Relaxed structures from a DFT study of the etch step (*N)2SiF2 + H2O(g) → (*N)SiF2(OH) + *NH (H2O breaking the Si-N back bond; once the site has reacted with 1 HF; the site also has a dative bond to *NH2) on β-Si3N4(0001) with 6.0 NH2 and 6.0 NH per nm²

They can include metastable forms and reference structures, such as a clean host or a free molecule. Learned potentials proposed many of the starting structures, and made any amorphous part.

A slab (F2H44N68Si45), relaxed in r2SCAN+rVV10 with the first 60 atoms held:
159
Lattice="13.1581 0 0 -6.5791 11.3953 0 0 0 25" pbc="T T F"
H 10.907 0.976 6
H 6.859 1.361 6
H 1.971 1.461 6
H 4.328 4.775 6
H 0.28 5.159 6
H 8.55 5.26 6
H -2.251 8.573 6
H 6.859 8.958 6
H 1.971 9.058 6
H 4.546 1.866 6.36
H -0.657 2.727 6.36
H 9.269 3.005 6.359
H -2.033 5.664 6.36
H 5.922 6.525 6.36
H 2.689 6.803 6.359
H 4.546 9.463 6.36
H -0.657 10.323 6.36
H -3.89 10.602 6.359
N 8.772 0 7.197
Si 10.487 0.212 7.197
Si 7.731 1.379 7.197
Si 1.52 2.207 7.197
N -0.203 2.392 7.197
N 4.609 2.426 7.197
N 8.752 2.779 7.197
N 2.193 3.798 7.197
Si 3.908 4.011 7.197
Si 1.152 5.177 7.197
Si 8.099 6.006 7.197
N -1.97 6.225 7.197
N 6.376 6.191 7.197
N 2.173 6.577 7.197
N -4.386 7.597 7.197
Si -2.672 7.809 7.197
Si 7.731 8.975 7.197
Si 1.52 9.804 7.197
N -0.203 9.989 7.197
N 4.609 10.023 7.197
N -4.406 10.375 7.197
N 4.386 0 8.649
N 10.985 1.02 8.649
N 1.97 1.372 8.649
N 6.783 1.406 8.649
Si 5.059 1.591 8.649
Si -1.152 2.42 8.649
Si 9.251 3.586 8.649
N -2.193 3.799 8.649
N 4.406 4.818 8.649
N 0.203 5.205 8.649
N 8.549 5.171 8.649
Si -1.52 5.389 8.649
Si 5.427 6.218 8.649
Si 2.672 7.384 8.649
N 4.386 7.597 8.649
N -2.173 8.617 8.649
N 1.97 8.969 8.649
N 6.782 9.003 8.649
Si 5.059 9.188 8.649
Si -1.152 10.017 8.649
Si -3.908 11.183 8.649
Si 10.493 0.191 10.094
Si 7.745 1.373 10.093
Si 1.516 2.192 10.145
N -0.215 2.399 10.084
N 4.628 2.422 10.093
N 8.765 2.781 10.095
N 2.196 3.787 10.121
Si 3.91 4.002 10.098
Si 1.165 5.172 10.096
Si 8.085 6.015 10.097
N -1.948 6.222 10.094
N 6.361 6.192 10.093
N 2.171 6.588 10.094
N -4.384 7.6 10.118
Si -2.665 7.806 10.105
Si 7.741 8.992 10.101
Si 1.498 9.797 10.102
N -0.225 9.989 10.099
N 4.623 10.008 10.098
N -4.4 10.399 10.111
N 2.201 11.383 10.118
N 6.815 1.373 11.541
Si 5.102 1.603 11.55
Si -1.202 2.425 11.481
Si 9.239 3.611 11.543
N 4.38 4.834 11.536
N 8.535 5.182 11.55
Si -1.488 5.398 11.548
Si 5.411 6.211 11.549
N 6.787 8.977 11.546
N 10.99 1.002 11.555
N 1.909 1.388 11.628
N -2.2 3.815 11.624
N 0.228 5.163 11.556
Si 2.658 7.39 11.558
N -2.183 8.611 11.559
N 1.944 8.965 11.556
Si 5.078 9.176 11.556
Si -1.182 10.019 11.561
Si -3.929 11.225 11.586
N 4.381 0.026 11.658
N 4.377 7.598 11.656
N -0.207 2.43 12.932
N 4.756 2.561 12.92
N 8.751 2.723 12.919
N 6.413 6.188 12.937
N -1.989 6.268 12.925
N 2.158 6.515 12.944
N -0.17 10.012 12.944
N 4.577 10.045 12.948
N -4.468 10.315 12.935
Si 10.457 0.203 13.008
Si 7.726 1.362 13.012
Si 3.926 4.044 13.009
Si 1.178 5.122 13.015
Si 8.108 6.007 13.012
Si -2.685 7.827 13.035
Si 7.709 8.935 13.015
Si 1.522 9.797 13.014
N 2.183 11.387 13.146
N 2.227 3.758 13.177
N 8.77 7.586 13.152
Si 1.631 2.136 13.272
H -0.395 3.304 13.455
H -0.703 1.764 13.571
H 2.914 6.48 13.629
H 6.072 6.855 13.629
H 4.133 9.406 13.609
H -0.516 10.67 13.639
H 4.483 1.936 13.669
H -2.286 5.638 13.663
H 9.108 3.141 13.768
H -4.1 10.684 13.799
F 2.841 1.202 13.943
N 11.107 0.978 14.417
N 0.144 4.986 14.39
N 4.298 4.955 14.431
N 6.726 8.829 14.432
N 2.105 8.985 14.422
N 6.795 1.312 14.465
N 8.623 5.169 14.452
N -2.183 8.493 14.538
H 5.263 5.166 14.632
H -0.459 5.754 14.644
H 1.792 8.04 14.589
H -1.223 8.809 14.569
H 6.053 9.56 14.6
H 6.205 2.094 14.704
F 1.002 2.047 14.847
H 7.984 4.472 14.812
H 10.604 1.707 14.898
H -2.777 9.186 14.97
H 11.631 0.418 15.073
H 0.542 4.519 15.193
H 8.876 5.806 15.197
H 7.283 0.95 15.271
H 3.796 4.657 15.256
H 7.222 8.576 15.275
H 2.088 9.536 15.269

A slab (F2H46N68OSi45), relaxed in r2SCAN+rVV10 with the first 60 atoms held:
162
Lattice="13.1581 0 0 -6.5791 11.3953 0 0 0 25" pbc="T T F"
H 10.907 0.976 6
H 6.859 1.361 6
H 1.971 1.461 6
H 4.328 4.775 6
H 0.28 5.159 6
H 8.55 5.26 6
H -2.251 8.573 6
H 6.859 8.958 6
H 1.971 9.058 6
H 4.546 1.866 6.36
H -0.657 2.727 6.36
H 9.269 3.005 6.359
H -2.033 5.664 6.36
H 5.922 6.525 6.36
H 2.689 6.803 6.359
H 4.546 9.463 6.36
H -0.657 10.323 6.36
H -3.89 10.602 6.359
N 8.772 0 7.197
Si 10.487 0.212 7.197
Si 7.731 1.379 7.197
Si 1.52 2.207 7.197
N -0.203 2.392 7.197
N 4.609 2.426 7.197
N 8.752 2.779 7.197
N 2.193 3.798 7.197
Si 3.908 4.011 7.197
Si 1.152 5.177 7.197
Si 8.099 6.006 7.197
N -1.97 6.225 7.197
N 6.376 6.191 7.197
N 2.173 6.577 7.197
N -4.386 7.597 7.197
Si -2.672 7.809 7.197
Si 7.731 8.975 7.197
Si 1.52 9.804 7.197
N -0.203 9.989 7.197
N 4.609 10.023 7.197
N -4.406 10.375 7.197
N 4.386 0 8.649
N 10.985 1.02 8.649
N 1.97 1.372 8.649
N 6.783 1.406 8.649
Si 5.059 1.591 8.649
Si -1.152 2.42 8.649
Si 9.251 3.586 8.649
N -2.193 3.799 8.649
N 4.406 4.818 8.649
N 0.203 5.205 8.649
N 8.549 5.171 8.649
Si -1.52 5.389 8.649
Si 5.427 6.218 8.649
Si 2.672 7.384 8.649
N 4.386 7.597 8.649
N -2.173 8.617 8.649
N 1.97 8.969 8.649
N 6.782 9.003 8.649
Si 5.059 9.188 8.649
Si -1.152 10.017 8.649
Si -3.908 11.183 8.649
Si 10.494 0.191 10.094
Si 7.744 1.373 10.093
Si 1.516 2.195 10.138
N -0.215 2.4 10.084
N 4.627 2.421 10.093
N 8.766 2.781 10.096
N 2.196 3.788 10.12
Si 3.911 4.003 10.1
Si 1.165 5.174 10.097
Si 8.084 6.014 10.098
N -1.951 6.221 10.093
N 6.361 6.192 10.093
N 2.173 6.588 10.093
N -4.385 7.6 10.119
Si -2.666 7.806 10.105
Si 7.74 8.991 10.101
Si 1.499 9.797 10.102
N -0.224 9.99 10.099
N 4.623 10.009 10.098
N -4.4 10.397 10.109
N 2.201 11.384 10.119
N 6.814 1.373 11.541
Si -1.2 2.426 11.484
Si 9.239 3.611 11.544
N 4.379 4.832 11.538
Si -1.49 5.398 11.547
Si 5.41 6.208 11.55
N 6.787 8.98 11.546
N 10.992 1.003 11.556
N 1.911 1.386 11.618
Si 5.101 1.604 11.551
N -2.198 3.814 11.626
N 0.225 5.166 11.557
N 8.536 5.182 11.551
Si 2.661 7.39 11.558
N -2.182 8.61 11.559
N 1.944 8.964 11.556
Si 5.077 9.176 11.556
Si -1.181 10.019 11.561
Si -3.927 11.222 11.582
N 4.381 0.025 11.659
N 4.379 7.599 11.653
N -0.201 2.428 12.939
N 4.75 2.56 12.92
N 8.753 2.722 12.92
N 6.412 6.186 12.936
N -2 6.264 12.922
N 2.167 6.512 12.941
N -0.169 10.013 12.944
N 4.576 10.046 12.949
N -4.47 10.316 12.933
Si 10.457 0.204 13.008
Si 7.726 1.363 13.013
Si 3.926 4.048 13.02
Si 1.175 5.129 13.018
Si 8.106 6.008 13.012
Si -2.687 7.827 13.034
Si 7.707 8.935 13.016
Si 1.523 9.796 13.015
N 2.183 11.388 13.149
Si 1.632 2.139 13.243
N 2.22 3.759 13.177
N 8.768 7.587 13.153
H -0.381 3.3 13.472
H -0.704 1.758 13.573
H 2.925 6.468 13.625
H 6.063 6.841 13.635
H 4.127 9.407 13.607
H -0.514 10.672 13.639
H 4.49 1.939 13.675
H -2.299 5.633 13.658
H 9.082 3.162 13.771
H -4.077 10.667 13.793
F 2.823 1.207 13.942
N 11.117 0.985 14.412
N 0.135 5.011 14.391
N 4.283 4.951 14.442
N 6.726 8.831 14.432
N 2.108 8.983 14.42
N 6.792 1.316 14.466
N 8.615 5.167 14.453
N -2.184 8.493 14.536
H -0.483 5.79 14.565
H 1.807 8.032 14.582
H -1.227 8.817 14.57
H 6.047 9.555 14.603
H 6.205 2.101 14.704
H 5.243 5.167 14.658
H 7.958 4.492 14.823
H 10.623 1.729 14.881
F 0.995 2.041 14.863
H -2.786 9.168 14.983
H 11.62 0.419 15.078
H 0.616 4.728 15.24
H 8.892 5.8 15.193
H 7.282 0.956 15.272
H 3.751 4.671 15.259
H 7.214 8.562 15.275
H 2.084 9.528 15.27
H 1.847 3.069 15.953
O 2.201 3.807 16.487
H 2.143 3.508 17.397

A slab (F2H46N68OSi45), relaxed in r2SCAN+rVV10 with the first 60 atoms held:
162
Lattice="13.1581 0 0 -6.5791 11.3953 0 0 0 25" pbc="T T F"
H 10.907 0.976 6
H 6.859 1.361 6
H 1.971 1.461 6
H 4.328 4.775 6
H 0.28 5.159 6
H 8.55 5.26 6
H -2.251 8.573 6
H 6.859 8.958 6
H 1.971 9.058 6
H 4.546 1.866 6.36
H -0.657 2.727 6.36
H 9.269 3.005 6.359
H -2.033 5.664 6.36
H 5.922 6.525 6.36
H 2.689 6.803 6.359
H 4.546 9.463 6.36
H -0.657 10.323 6.36
H -3.89 10.602 6.359
N 8.772 0 7.197
Si 10.487 0.212 7.197
Si 7.731 1.379 7.197
Si 1.52 2.207 7.197
N -0.203 2.392 7.197
N 4.609 2.426 7.197
N 8.752 2.779 7.197
N 2.193 3.798 7.197
Si 3.908 4.011 7.197
Si 1.152 5.177 7.197
Si 8.099 6.006 7.197
N -1.97 6.225 7.197
N 6.376 6.191 7.197
N 2.173 6.577 7.197
N -4.386 7.597 7.197
Si -2.672 7.809 7.197
Si 7.731 8.975 7.197
Si 1.52 9.804 7.197
N -0.203 9.989 7.197
N 4.609 10.023 7.197
N -4.406 10.375 7.197
N 4.386 0 8.649
N 10.985 1.02 8.649
N 1.97 1.372 8.649
N 6.783 1.406 8.649
Si 5.059 1.591 8.649
Si -1.152 2.42 8.649
Si 9.251 3.586 8.649
N -2.193 3.799 8.649
N 4.406 4.818 8.649
N 0.203 5.205 8.649
N 8.549 5.171 8.649
Si -1.52 5.389 8.649
Si 5.427 6.218 8.649
Si 2.672 7.384 8.649
N 4.386 7.597 8.649
N -2.173 8.617 8.649
N 1.97 8.969 8.649
N 6.782 9.003 8.649
Si 5.059 9.188 8.649
Si -1.152 10.017 8.649
Si -3.908 11.183 8.649
Si 10.505 0.194 10.104
Si 7.748 1.376 10.093
Si 1.512 2.191 10.137
N -0.219 2.406 10.098
N 4.624 2.423 10.088
N 8.76 2.785 10.091
N 2.189 3.785 10.14
Si 3.908 4.003 10.102
Si 1.158 5.178 10.101
Si 8.074 6.012 10.098
N -1.956 6.227 10.084
N 6.348 6.18 10.1
N 2.173 6.585 10.092
N 8.769 7.595 10.116
Si -2.671 7.808 10.102
Si 7.739 8.985 10.1
Si 1.507 9.798 10.104
N -0.216 9.991 10.094
N 4.627 10.009 10.099
N -4.387 10.382 10.1
N 2.209 11.387 10.13
N 6.82 1.395 11.543
Si 5.107 1.605 11.539
Si -1.222 2.456 11.493
Si 9.215 3.62 11.542
Si -1.508 5.415 11.543
N 6.798 8.996 11.55
N 4.401 0.027 11.632
N 11.012 1.006 11.572
N 1.904 1.344 11.608
N 10.929 3.835 11.607
N 4.355 4.814 11.56
N 0.211 5.183 11.557
N 8.507 5.183 11.551
Si 5.398 6.192 11.564
Si 2.666 7.388 11.556
N 4.382 7.594 11.65
N -2.179 8.613 11.55
N 1.949 8.963 11.558
Si 5.086 9.172 11.555
Si -1.168 10.013 11.555
Si -3.893 11.187 11.564
N 4.696 2.525 12.906
N 8.743 2.73 12.921
N 6.404 6.198 12.947
N -2.017 6.276 12.917
N 2.185 6.484 12.928
N -0.156 10.019 12.934
N 4.578 10.042 12.936
N -4.348 10.279 12.932
Si 10.474 0.2 13.025
Si 7.727 1.361 13.016
N -0.266 2.6 12.981
Si 3.86 4.002 13.027
Si 1.155 5.132 13.023
Si 8.101 6.012 13.018
Si -2.697 7.843 13.033
Si 7.731 8.962 13.017
Si 1.535 9.798 13.02
N 8.759 7.592 13.144
Si 1.516 1.999 13.188
N 2.131 3.698 13.239
N 2.195 11.393 13.17
H -0.4 3.542 13.384
H 4.43 1.89 13.648
H -0.838 2.046 13.646
H -2.381 5.646 13.628
H 2.933 6.452 13.621
H 6.061 6.87 13.633
H 4.181 9.408 13.628
H -0.516 10.656 13.64
H 9.342 2.938 13.71
H -4.221 10.797 13.792
F 0.678 0.798 14.057
F 2.757 1.49 14.218
N 4.278 4.918 14.428
N 0.109 5.101 14.392
N 8.663 5.188 14.435
N 6.752 8.908 14.434
N 2.103 8.967 14.419
N 11.031 1.014 14.455
N 6.768 1.309 14.451
H 5.252 5.15 14.547
H -0.53 5.871 14.525
N -2.173 8.496 14.534
H 1.798 8.017 14.575
H -1.189 8.728 14.57
H 6.132 9.687 14.6
H 6.182 2.098 14.679
H 8.166 4.357 14.72
H 11.857 0.64 14.903
H -2.701 9.278 14.894
H 10.342 1.274 15.144
H 2.158 3.532 15.239
H 8.807 5.804 15.224
H 7.232 0.94 15.269
H 3.841 4.651 15.301
H 0.498 4.768 15.266
H 7.258 8.66 15.273
H 2.106 9.501 15.276
O 2.065 3.585 16.21
H 2.186 2.674 16.492

A slab (F2H46N68OSi45), relaxed in r2SCAN+rVV10 with the first 60 atoms held:
162
Lattice="13.1581 0 0 -6.5791 11.3953 0 0 0 25" pbc="T T F"
H 10.907 0.976 6
H 6.859 1.361 6
H 1.971 1.461 6
H 4.328 4.775 6
H 0.28 5.159 6
H 8.55 5.26 6
H -2.251 8.573 6
H 6.859 8.958 6
H 1.971 9.058 6
H 4.546 1.866 6.36
H -0.657 2.727 6.36
H 9.269 3.005 6.359
H -2.033 5.664 6.36
H 5.922 6.525 6.36
H 2.689 6.803 6.359
H 4.546 9.463 6.36
H -0.657 10.323 6.36
H -3.89 10.602 6.359
N 8.772 0 7.197
Si 10.487 0.212 7.197
Si 7.731 1.379 7.197
Si 1.52 2.207 7.197
N -0.203 2.392 7.197
N 4.609 2.426 7.197
N 8.752 2.779 7.197
N 2.193 3.798 7.197
Si 3.908 4.011 7.197
Si 1.152 5.177 7.197
Si 8.099 6.006 7.197
N -1.97 6.225 7.197
N 6.376 6.191 7.197
N 2.173 6.577 7.197
N -4.386 7.597 7.197
Si -2.672 7.809 7.197
Si 7.731 8.975 7.197
Si 1.52 9.804 7.197
N -0.203 9.989 7.197
N 4.609 10.023 7.197
N -4.406 10.375 7.197
N 4.386 0 8.649
N 10.985 1.02 8.649
N 1.97 1.372 8.649
N 6.783 1.406 8.649
Si 5.059 1.591 8.649
Si -1.152 2.42 8.649
Si 9.251 3.586 8.649
N -2.193 3.799 8.649
N 4.406 4.818 8.649
N 0.203 5.205 8.649
N 8.549 5.171 8.649
Si -1.52 5.389 8.649
Si 5.427 6.218 8.649
Si 2.672 7.384 8.649
N 4.386 7.597 8.649
N -2.173 8.617 8.649
N 1.97 8.969 8.649
N 6.782 9.003 8.649
Si 5.059 9.188 8.649
Si -1.152 10.017 8.649
Si -3.908 11.183 8.649
Si 10.504 0.194 10.107
Si 7.744 1.379 10.096
Si 1.518 2.194 10.135
N -0.218 2.407 10.103
N 4.622 2.42 10.089
N 8.758 2.787 10.09
N 2.189 3.789 10.128
Si 3.908 4.001 10.101
Si 1.157 5.179 10.099
Si 8.073 6.011 10.098
N -1.963 6.225 10.081
N 6.348 6.178 10.102
N 2.174 6.587 10.092
N 8.768 7.595 10.115
Si -2.672 7.808 10.101
Si 7.739 8.984 10.099
Si 1.508 9.8 10.104
N -0.214 9.988 10.092
N 4.628 10.009 10.099
N -4.386 10.379 10.097
N 2.207 11.39 10.132
N 6.814 1.409 11.549
Si 5.097 1.597 11.542
Si -1.229 2.454 11.493
Si 9.209 3.62 11.542
Si -1.519 5.417 11.539
N 4.405 0.016 11.622
N 11.013 1.004 11.576
N 1.921 1.349 11.603
N 10.924 3.835 11.604
N 4.364 4.799 11.564
N 0.2 5.198 11.554
N 8.503 5.182 11.553
Si 5.399 6.184 11.568
Si 2.674 7.395 11.551
N 4.389 7.591 11.646
N -2.17 8.601 11.551
N 1.955 8.967 11.557
N 6.803 8.999 11.552
Si 5.09 9.172 11.557
Si -1.164 10.005 11.554
Si -3.89 11.184 11.56
N 4.629 2.481 12.918
N 8.742 2.731 12.924
N -2.019 6.262 12.929
N 2.198 6.493 12.922
N -0.149 10.018 12.931
N 4.577 10.038 12.935
N -4.303 10.255 12.929
Si 10.484 0.199 13.038
Si 7.728 1.36 13.018
N -0.29 2.623 13.003
Si 3.824 3.981 13.013
Si 1.166 5.143 12.999
Si 8.096 6.007 13.023
N 6.396 6.186 12.96
Si -2.696 7.837 13.036
Si 7.741 8.962 13.016
Si 1.543 9.802 13.02
N 8.76 7.584 13.143
N 8.78 0.002 13.175
Si 1.476 2.013 13.168
N 2.106 3.706 13.161
H -0.423 3.57 13.368
H 4.333 1.844 13.647
H -2.429 5.631 13.616
H 2.949 6.447 13.61
H 6.056 6.862 13.643
H 4.192 9.404 13.635
H -0.509 10.654 13.639
H -0.87 2.077 13.672
H 9.368 2.91 13.699
F 0.623 0.684 13.821
H -4.241 10.798 13.781
N 6.755 1.305 14.443
F 2.583 1.597 14.365
N 4.231 4.887 14.433
N 0.163 5.167 14.431
N 8.674 5.186 14.434
N 6.764 8.926 14.433
N 2.108 8.969 14.418
N 11.035 1.018 14.458
H -0.525 5.912 14.455
N -2.163 8.487 14.535
H 6.138 2.079 14.64
H 5.21 5.098 14.574
H 1.804 8.018 14.567
H -1.175 8.704 14.563
H 6.16 9.718 14.595
H 8.199 4.341 14.717
H 11.895 0.732 14.908
H -2.672 9.288 14.882
H 10.364 1.317 15.147
H 8.816 5.799 15.226
H 7.22 0.976 15.276
H 3.809 4.533 15.281
H 0.738 5.213 15.267
H 7.272 8.682 15.273
H 2.113 9.5 15.277
H 0.068 3.374 15.627
H 1.053 2.237 15.925
O 0.206 2.605 16.2

A slab (F2H46N68OSi45), relaxed in r2SCAN+rVV10 with the first 60 atoms held:
162
Lattice="13.1581 0 0 -6.5791 11.3953 0 0 0 25" pbc="T T F"
H 10.907 0.976 6
H 6.859 1.361 6
H 1.971 1.461 6
H 4.328 4.775 6
H 0.28 5.159 6
H 8.55 5.26 6
H -2.251 8.573 6
H 6.859 8.958 6
H 1.971 9.058 6
H 4.546 1.866 6.36
H -0.657 2.727 6.36
H 9.269 3.005 6.359
H -2.033 5.664 6.36
H 5.922 6.525 6.36
H 2.689 6.803 6.359
H 4.546 9.463 6.36
H -0.657 10.323 6.36
H -3.89 10.602 6.359
N 8.772 0 7.197
Si 10.487 0.212 7.197
Si 7.731 1.379 7.197
Si 1.52 2.207 7.197
N -0.203 2.392 7.197
N 4.609 2.426 7.197
N 8.752 2.779 7.197
N 2.193 3.798 7.197
Si 3.908 4.011 7.197
Si 1.152 5.177 7.197
Si 8.099 6.006 7.197
N -1.97 6.225 7.197
N 6.376 6.191 7.197
N 2.173 6.577 7.197
N -4.386 7.597 7.197
Si -2.672 7.809 7.197
Si 7.731 8.975 7.197
Si 1.52 9.804 7.197
N -0.203 9.989 7.197
N 4.609 10.023 7.197
N -4.406 10.375 7.197
N 4.386 0 8.649
N 10.985 1.02 8.649
N 1.97 1.372 8.649
N 6.783 1.406 8.649
Si 5.059 1.591 8.649
Si -1.152 2.42 8.649
Si 9.251 3.586 8.649
N -2.193 3.799 8.649
N 4.406 4.818 8.649
N 0.203 5.205 8.649
N 8.549 5.171 8.649
Si -1.52 5.389 8.649
Si 5.427 6.218 8.649
Si 2.672 7.384 8.649
N 4.386 7.597 8.649
N -2.173 8.617 8.649
N 1.97 8.969 8.649
N 6.782 9.003 8.649
Si 5.059 9.188 8.649
Si -1.152 10.017 8.649
Si -3.908 11.183 8.649
Si 10.493 0.19 10.097
Si 7.742 1.375 10.095
Si 1.516 2.193 10.142
N -0.217 2.399 10.089
N 4.623 2.416 10.095
N 8.766 2.781 10.093
N 2.195 3.789 10.117
Si 3.91 3.998 10.095
Si 1.166 5.175 10.094
Si 8.087 6.014 10.096
N -1.953 6.217 10.095
N 6.364 6.192 10.089
N 2.173 6.588 10.093
N -4.383 7.601 10.124
Si -2.664 7.803 10.104
Si 7.742 8.995 10.101
Si 1.499 9.799 10.102
N -0.225 9.992 10.1
N 4.622 10.007 10.097
N -4.406 10.405 10.108
N 2.199 11.386 10.121
N 6.807 1.383 11.545
Si -1.198 2.411 11.492
Si 9.242 3.605 11.542
N 4.393 4.823 11.532
N 8.54 5.176 11.546
Si 5.415 6.205 11.545
N 6.789 8.982 11.546
N 10.995 0.99 11.564
N 1.903 1.394 11.629
Si 5.09 1.595 11.554
N -2.195 3.805 11.638
N 0.224 5.174 11.552
Si -1.491 5.394 11.551
Si 2.662 7.395 11.554
N 4.381 7.592 11.648
N -2.176 8.604 11.557
N 1.947 8.968 11.554
Si 5.077 9.17 11.552
Si -1.182 10.019 11.561
Si -3.945 11.225 11.592
N 4.37 0.017 11.666
N 4.707 2.532 12.929
N 8.746 2.719 12.916
N 6.417 6.18 12.929
N -2 6.26 12.931
N 2.16 6.528 12.941
N -0.168 10.004 12.941
N 4.573 10.029 12.944
N -4.464 10.296 12.936
Si 10.465 0.189 13.025
Si 7.723 1.353 13.014
N -0.21 2.413 12.962
Si 3.924 4.043 13.002
Si 1.175 5.142 13.008
Si 8.111 5.99 13.011
Si -2.683 7.829 13.024
Si 7.709 8.917 13.014
Si 1.524 9.794 13.017
N 2.225 3.782 13.138
N 8.776 7.569 13.177
N 2.186 11.385 13.154
Si 1.619 2.174 13.264
H -0.392 3.302 13.467
H -0.74 1.772 13.612
H -2.357 5.623 13.638
H 2.915 6.489 13.627
H 6.076 6.847 13.62
H 4.121 9.391 13.601
H -0.528 10.641 13.648
H 4.416 1.907 13.67
H 9.265 2.997 13.737
H -3.811 10.393 13.706
F 2.718 1.178 13.983
N 11.107 0.951 14.436
N 0.143 5.001 14.378
N 4.298 4.951 14.426
N 8.634 5.146 14.442
N -2.252 8.703 14.442
N 6.713 8.785 14.415
N 2.106 8.985 14.425
N 6.786 1.306 14.46
H 5.266 5.143 14.632
H -0.486 5.752 14.612
H 1.796 8.043 14.609
H -1.279 8.885 14.631
H 5.965 9.434 14.598
H 6.177 2.075 14.69
H 8.089 4.337 14.706
F 1.038 2.309 14.915
H 11.758 0.435 15.03
H 10.539 1.568 14.996
H 0.52 4.52 15.181
H 3.792 4.651 15.248
H 8.726 5.762 15.239
H 7.253 0.934 15.274
H 7.137 8.436 15.262
H -2.766 8.478 15.281
H 2.14 9.543 15.266
H -5.819 10.746 15.348
H 0.692 0.815 15.764
O -6.263 11.336 15.97

A slab (F2H46N68OSi45), relaxed in r2SCAN+rVV10 with the first 60 atoms held:
162
Lattice="13.1581 0 0 -6.5791 11.3953 0 0 0 25" pbc="T T F"
H 10.907 0.976 6
H 6.859 1.361 6
H 1.971 1.461 6
H 4.328 4.775 6
H 0.28 5.159 6
H 8.55 5.26 6
H -2.251 8.573 6
H 6.859 8.958 6
H 1.971 9.058 6
H 4.546 1.866 6.36
H -0.657 2.727 6.36
H 9.268 3.005 6.359
H -2.033 5.664 6.36
H 5.922 6.525 6.36
H 2.69 6.803 6.359
H 4.546 9.463 6.36
H -0.657 10.323 6.36
H -3.89 10.602 6.359
N 8.772 0 7.197
Si 10.487 0.212 7.197
Si 7.731 1.378 7.197
Si 1.52 2.207 7.197
N -0.203 2.392 7.197
N 4.609 2.426 7.197
N 8.752 2.779 7.197
N 2.193 3.798 7.197
Si 3.908 4.011 7.197
Si 1.152 5.177 7.197
Si 8.099 6.006 7.197
N -1.97 6.225 7.197
N 6.376 6.19 7.197
N 2.173 6.577 7.197
N -4.386 7.597 7.197
Si -2.672 7.809 7.197
Si 7.731 8.975 7.197
Si 1.52 9.804 7.197
N -0.203 9.989 7.197
N 4.609 10.023 7.197
N -4.406 10.375 7.197
N 4.386 0 8.649
N 10.985 1.02 8.649
N 1.97 1.372 8.649
N 6.782 1.406 8.649
Si 5.059 1.591 8.649
Si -1.152 2.42 8.649
Si 9.251 3.586 8.649
N -2.193 3.798 8.649
N 4.406 4.818 8.649
N 0.203 5.205 8.649
N 8.549 5.171 8.649
Si -1.52 5.39 8.649
Si 5.427 6.218 8.649
Si 2.672 7.384 8.649
N 4.386 7.597 8.649
N -2.173 8.617 8.649
N 1.97 8.969 8.649
N 6.782 9.003 8.649
Si 5.059 9.188 8.649
Si -1.152 10.017 8.649
Si -3.908 11.183 8.649
N 8.789 0.012 10.15
Si 10.515 0.212 10.123
Si 7.734 1.391 10.105
Si 1.498 2.204 10.106
N -0.229 2.425 10.128
N 4.608 2.411 10.093
N 8.75 2.794 10.093
N 2.183 3.792 10.146
Si 3.902 3.996 10.113
Si 1.154 5.186 10.112
Si 8.065 5.995 10.104
N -1.963 6.231 10.075
N 6.341 6.163 10.107
N 2.177 6.588 10.088
N 8.762 7.576 10.132
Si -2.679 7.806 10.093
Si 7.744 8.97 10.094
Si 1.521 9.81 10.102
N -0.204 9.988 10.087
N 4.628 10.017 10.097
N -4.337 10.314 10.063
N 1.904 1.244 11.452
Si 9.216 3.619 11.545
Si -1.519 5.417 11.527
Si 2.684 7.403 11.537
N -2.173 8.604 11.548
Si 5.09 9.17 11.546
Si -1.143 9.996 11.546
Si -3.866 11.139 11.515
N 11.042 1.009 11.609
N 6.792 1.434 11.562
Si 5.063 1.592 11.558
Si -1.195 2.477 11.57
N 10.922 3.842 11.581
N 4.351 4.778 11.595
N 0.202 5.229 11.567
N 8.494 5.176 11.564
Si 5.388 6.169 11.573
N 4.399 7.589 11.624
N 1.964 8.975 11.552
N 6.812 9.039 11.556
N -2.166 11.384 11.625
H 1.213 1.264 12.195
N 4.484 2.428 12.922
N 8.763 2.72 12.929
N 6.402 6.215 12.948
N -2.072 6.255 12.896
N 2.223 6.515 12.905
N -0.145 10.007 12.933
N 4.561 10.017 12.927
N -4.342 10.312 12.947
Si 10.483 0.183 13.048
Si 7.724 1.363 13.022
Si 8.095 6.015 13.027
Si -2.698 7.828 13.007
Si 7.727 8.97 13.026
Si 1.549 9.797 13.022
Si 3.785 3.984 13.067
Si 1.121 5.231 13.058
N 8.775 0.002 13.185
N -0.407 2.738 13.175
N 8.76 7.603 13.187
H -0.673 3.693 13.435
N 2.059 3.808 13.359
H 4.131 1.79 13.626
H -2.423 5.623 13.61
H 2.962 6.476 13.606
H 6.041 6.864 13.645
H 4.167 9.378 13.616
H -3.547 10.187 13.579
H -0.489 10.684 13.612
H 9.444 2.82 13.673
H -1.036 2.193 13.79
H 1.508 0.18 13.942
O 0.861 0.901 14.094
Si 1.346 2.478 14.262
N 6.721 1.307 14.42
N 4.314 4.887 14.443
N 8.651 5.176 14.437
N 0.089 5.42 14.41
N -2.232 8.713 14.413
N 6.731 8.93 14.43
N 2.108 8.964 14.423
N 11.021 0.935 14.512
H 5.306 5.046 14.542
H -0.527 6.213 14.469
H -1.256 8.933 14.544
H 6.019 2.019 14.558
H 8.234 4.274 14.621
H 1.805 8.012 14.575
H 6.082 9.693 14.56
H 11.937 0.678 14.864
F 2.758 2.092 15.053
H 7.163 1.035 15.285
H 10.355 1.024 15.264
H 3.907 4.557 15.308
H 0.342 5.022 15.299
H 8.641 5.744 15.274
H -2.678 8.44 15.276
H 7.237 8.742 15.285
H 2.101 9.499 15.279
F 0.556 3.005 15.571
